Relaxed structures from a DFT study of OC(O)CFO adsorbed on Cu(111)

They can include metastable forms and reference structures, such as a clean host or a free molecule. Learned potentials proposed many of the starting structures, and made any amorphous part.

A slab (C2Cu64FO3), relaxed in rev-vdW-DF2 with the first 32 atoms held:
70
Lattice="10.2041 0 0 -5.102 8.837 0 0 0 25" pbc="T T F"
Cu 1.276 0.736 6
Cu 3.826 0.736 6
Cu 6.378 0.736 6
Cu 8.929 0.736 6
Cu 0 2.946 6
Cu 2.551 2.946 6
Cu 5.102 2.946 6
Cu 7.653 2.946 6
Cu -1.276 5.155 6
Cu 1.275 5.155 6
Cu 3.826 5.155 6
Cu 6.378 5.155 6
Cu -2.551 7.364 6
Cu 0 7.364 6
Cu 2.551 7.364 6
Cu 5.102 7.364 6
Cu 0 0 8.083
Cu 2.551 0 8.083
Cu 5.102 0 8.083
Cu 7.653 0 8.083
Cu -1.276 2.209 8.083
Cu 1.275 2.209 8.083
Cu 3.826 2.209 8.083
Cu 6.378 2.209 8.083
Cu -2.551 4.418 8.083
Cu 0 4.418 8.083
Cu 2.551 4.418 8.083
Cu 5.102 4.418 8.083
Cu -3.827 6.628 8.083
Cu -1.276 6.628 8.083
Cu 1.276 6.628 8.083
Cu 3.826 6.628 8.083
Cu -0.027 1.488 10.136
Cu 2.518 1.491 10.139
Cu 5.071 1.487 10.14
Cu 7.623 1.489 10.146
Cu -1.304 3.7 10.146
Cu 3.794 3.698 10.137
Cu 6.348 3.699 10.145
Cu -2.579 5.911 10.14
Cu 5.072 5.912 10.137
Cu -3.859 8.12 10.139
Cu -1.307 8.118 10.135
Cu 1.246 3.721 10.176
Cu -0.013 5.899 10.169
Cu 2.506 5.917 10.19
Cu 1.262 8.108 10.169
Cu 3.778 8.107 10.176
Cu 1.242 0.756 12.2
Cu 3.788 0.758 12.2
Cu 6.335 0.78 12.191
Cu 8.903 0.777 12.191
Cu -0.049 2.947 12.191
Cu 2.529 2.944 12.19
Cu 5.071 2.961 12.204
Cu 7.614 2.968 12.208
Cu -1.336 5.17 12.19
Cu 3.831 5.152 12.162
Cu 6.348 5.173 12.204
Cu -2.589 7.387 12.2
Cu -0.069 7.404 12.168
Cu 5.093 7.384 12.189
Cu 1.228 5.154 12.302
Cu 2.528 7.404 12.303
O 1.323 5.283 14.308
O 2.463 7.253 14.31
C 1.907 6.259 14.854
C 1.986 6.213 16.375
F 0.949 6.91 16.922
O 2.809 5.667 17.031

A slab (C2Cu64FO3), relaxed in rev-vdW-DF2 with the first 32 atoms held:
70
Lattice="10.2041 0 0 -5.102 8.837 0 0 0 25" pbc="T T F"
Cu 1.276 0.736 6
Cu 3.826 0.736 6
Cu 6.378 0.736 6
Cu 8.929 0.736 6
Cu 0 2.946 6
Cu 2.551 2.946 6
Cu 5.102 2.946 6
Cu 7.653 2.946 6
Cu -1.276 5.155 6
Cu 1.275 5.155 6
Cu 3.826 5.155 6
Cu 6.378 5.155 6
Cu -2.551 7.364 6
Cu 0 7.364 6
Cu 2.551 7.364 6
Cu 5.102 7.364 6
Cu 0 0 8.083
Cu 2.551 0 8.083
Cu 5.102 0 8.083
Cu 7.653 0 8.083
Cu -1.276 2.209 8.083
Cu 1.275 2.209 8.083
Cu 3.826 2.209 8.083
Cu 6.378 2.209 8.083
Cu -2.551 4.418 8.083
Cu 0 4.418 8.083
Cu 2.551 4.418 8.083
Cu 5.102 4.418 8.083
Cu -3.827 6.628 8.083
Cu -1.276 6.628 8.083
Cu 1.276 6.628 8.083
Cu 3.826 6.628 8.083
Cu -0.029 1.492 10.139
Cu 7.622 1.49 10.136
Cu -1.304 3.7 10.139
Cu 1.242 3.697 10.135
Cu 3.796 3.696 10.144
Cu 6.349 3.697 10.141
Cu -2.578 5.907 10.139
Cu 2.52 5.908 10.144
Cu 5.072 5.908 10.146
Cu -3.855 8.12 10.138
Cu 3.795 8.12 10.14
Cu 2.538 1.476 10.173
Cu 5.054 1.48 10.169
Cu -0.034 5.931 10.174
Cu -1.293 8.125 10.19
Cu 1.229 8.109 10.167
Cu 1.213 0.754 12.189
Cu 6.374 0.776 12.169
Cu 8.894 0.759 12.202
Cu -0.039 2.965 12.199
Cu 2.505 2.985 12.188
Cu 5.074 2.989 12.189
Cu 7.619 2.967 12.203
Cu -1.326 5.154 12.189
Cu 1.251 5.155 12.189
Cu 3.794 5.176 12.205
Cu 6.337 5.171 12.207
Cu -2.625 7.361 12.166
Cu 2.541 7.38 12.188
Cu 5.061 7.383 12.205
Cu 3.782 0.777 12.301
Cu -0.021 7.363 12.301
O 3.822 0.616 14.308
O -0.102 7.505 14.308
C -0.702 8.471 14.853
C -0.77 8.428 16.374
F 5.429 0.197 16.912
O -1.628 7.948 17.037

A slab (C2Cu64FO3), relaxed in rev-vdW-DF2 with the first 32 atoms held:
70
Lattice="10.2041 0 0 -5.102 8.837 0 0 0 25" pbc="T T F"
Cu 1.276 0.736 6
Cu 3.826 0.736 6
Cu 6.378 0.736 6
Cu 8.929 0.736 6
Cu 0 2.946 6
Cu 2.551 2.946 6
Cu 5.102 2.946 6
Cu 7.653 2.946 6
Cu -1.276 5.155 6
Cu 1.275 5.155 6
Cu 3.826 5.155 6
Cu 6.378 5.155 6
Cu -2.551 7.364 6
Cu 0 7.364 6
Cu 2.551 7.364 6
Cu 5.102 7.364 6
Cu 0 0 8.083
Cu 2.551 0 8.083
Cu 5.102 0 8.083
Cu 7.653 0 8.083
Cu -1.276 2.209 8.083
Cu 1.275 2.209 8.083
Cu 3.826 2.209 8.083
Cu 6.378 2.209 8.083
Cu -2.551 4.418 8.083
Cu 0 4.418 8.083
Cu 2.551 4.418 8.083
Cu 5.102 4.418 8.083
Cu -3.827 6.628 8.083
Cu -1.276 6.628 8.083
Cu 1.276 6.628 8.083
Cu 3.826 6.628 8.083
Cu -0.031 1.49 10.136
Cu 2.522 1.492 10.139
Cu -1.305 3.697 10.142
Cu 1.247 3.7 10.139
Cu 3.793 3.697 10.135
Cu 6.346 3.696 10.144
Cu -2.582 5.908 10.146
Cu -0.027 5.908 10.139
Cu 5.07 5.908 10.144
Cu -3.858 8.12 10.141
Cu -1.304 8.12 10.138
Cu 5.089 1.476 10.173
Cu 7.605 1.48 10.168
Cu 2.517 5.932 10.175
Cu 1.257 8.125 10.191
Cu 3.78 8.109 10.167
Cu 1.241 0.759 12.202
Cu 3.763 0.753 12.189
Cu 8.925 0.776 12.167
Cu -0.034 2.967 12.203
Cu 2.512 2.965 12.199
Cu 5.055 2.986 12.188
Cu 7.625 2.989 12.189
Cu -1.317 5.171 12.207
Cu 1.224 5.154 12.189
Cu 3.802 5.155 12.189
Cu 6.345 5.176 12.206
Cu -2.593 7.383 12.205
Cu -0.074 7.361 12.168
Cu 5.091 7.38 12.188
Cu 6.331 0.776 12.3
Cu 2.529 7.363 12.302
O 6.393 0.631 14.308
O 2.473 7.523 14.309
C 1.889 8.5 14.853
C 1.946 8.537 16.375
F 0.852 7.918 16.902
O 7.896 0.185 17.047

A slab (C2Cu64FO3), relaxed in rev-vdW-DF2 with the first 32 atoms held:
70
Lattice="10.2041 0 0 -5.102 8.837 0 0 0 25" pbc="T T F"
Cu 1.276 0.736 6
Cu 3.826 0.736 6
Cu 6.378 0.736 6
Cu 8.929 0.736 6
Cu 0 2.946 6
Cu 2.551 2.946 6
Cu 5.102 2.946 6
Cu 7.653 2.946 6
Cu -1.276 5.155 6
Cu 1.275 5.155 6
Cu 3.826 5.155 6
Cu 6.378 5.155 6
Cu -2.551 7.364 6
Cu 0 7.364 6
Cu 2.551 7.364 6
Cu 5.102 7.364 6
Cu 0 0 8.083
Cu 2.551 0 8.083
Cu 5.102 0 8.083
Cu 7.653 0 8.083
Cu -1.276 2.209 8.083
Cu 1.275 2.209 8.083
Cu 3.826 2.209 8.083
Cu 6.378 2.209 8.083
Cu -2.551 4.418 8.083
Cu 0 4.418 8.083
Cu 2.551 4.418 8.083
Cu 5.102 4.418 8.083
Cu -3.827 6.628 8.083
Cu -1.276 6.628 8.083
Cu 1.276 6.628 8.083
Cu 3.826 6.628 8.083
Cu -0.031 1.488 10.139
Cu 2.52 1.488 10.138
Cu 5.075 1.488 10.139
Cu 7.624 1.489 10.139
Cu -1.306 3.7 10.136
Cu 1.243 3.7 10.14
Cu 3.797 3.7 10.146
Cu 6.35 3.7 10.141
Cu 2.521 5.91 10.144
Cu 5.074 5.911 10.144
Cu 3.797 8.122 10.135
Cu -2.581 5.929 10.169
Cu -0.031 5.928 10.168
Cu -3.836 8.111 10.173
Cu -1.305 8.104 10.19
Cu 1.224 8.11 10.174
Cu 1.229 0.783 12.188
Cu 3.792 0.803 12.166
Cu 6.353 0.782 12.189
Cu 8.893 0.761 12.199
Cu -0.037 2.965 12.202
Cu 2.514 2.973 12.205
Cu 5.068 2.974 12.207
Cu 7.618 2.965 12.203
Cu -1.311 5.139 12.169
Cu 1.257 5.157 12.188
Cu 3.792 5.173 12.206
Cu 6.327 5.158 12.19
Cu 2.539 7.385 12.189
Cu 5.045 7.385 12.188
Cu -2.608 7.383 12.302
Cu -0.009 7.383 12.301
O -2.448 7.436 14.309
O -0.173 7.386 14.308
C -1.31 7.426 14.853
C -1.307 7.511 16.374
F -1.331 6.259 16.915
O -1.287 8.495 17.035

A slab (C2Cu64FO3), relaxed in rev-vdW-DF2 with the first 32 atoms held:
70
Lattice="10.2041 0 0 -5.102 8.837 0 0 0 25" pbc="T T F"
Cu 1.276 0.736 6
Cu 3.826 0.736 6
Cu 6.378 0.736 6
Cu 8.929 0.736 6
Cu 0 2.946 6
Cu 2.551 2.946 6
Cu 5.102 2.946 6
Cu 7.653 2.946 6
Cu -1.276 5.155 6
Cu 1.275 5.155 6
Cu 3.826 5.155 6
Cu 6.378 5.155 6
Cu -2.551 7.364 6
Cu 0 7.364 6
Cu 2.551 7.364 6
Cu 5.102 7.364 6
Cu 0 0 8.083
Cu 2.551 0 8.083
Cu 5.102 0 8.083
Cu 7.653 0 8.083
Cu -1.276 2.209 8.083
Cu 1.275 2.209 8.083
Cu 3.826 2.209 8.083
Cu 6.378 2.209 8.083
Cu -2.551 4.418 8.083
Cu 0 4.418 8.083
Cu 2.551 4.418 8.083
Cu 5.102 4.418 8.083
Cu -3.827 6.628 8.083
Cu -1.276 6.628 8.083
Cu 1.276 6.628 8.083
Cu 3.826 6.628 8.083
Cu -0.03 1.489 10.146
Cu 2.524 1.489 10.136
Cu 5.069 1.492 10.139
Cu 7.622 1.488 10.14
Cu -1.305 3.699 10.145
Cu 1.247 3.7 10.146
Cu 6.345 3.698 10.138
Cu -2.581 5.912 10.138
Cu -0.028 5.911 10.14
Cu -1.308 8.12 10.139
Cu 1.244 8.119 10.135
Cu 3.797 3.722 10.176
Cu 2.538 5.899 10.168
Cu 5.057 5.917 10.191
Cu -3.875 8.107 10.176
Cu 3.813 8.108 10.168
Cu 1.25 0.778 12.191
Cu 3.793 0.756 12.2
Cu 6.338 0.759 12.2
Cu 8.886 0.781 12.19
Cu 2.503 2.947 12.191
Cu 5.081 2.944 12.19
Cu -0.039 2.969 12.208
Cu 7.622 2.962 12.204
Cu -1.305 5.174 12.204
Cu 1.216 5.17 12.19
Cu 6.381 5.153 12.165
Cu -2.56 7.384 12.19
Cu -0.038 7.387 12.2
Cu 2.482 7.404 12.166
Cu 3.781 5.154 12.303
Cu 5.081 7.405 12.302
O 3.847 5.306 14.31
O 4.987 7.275 14.308
C 4.409 6.296 14.855
C 4.351 6.335 16.377
F 5.46 5.743 16.906
O 3.491 6.801 17.048
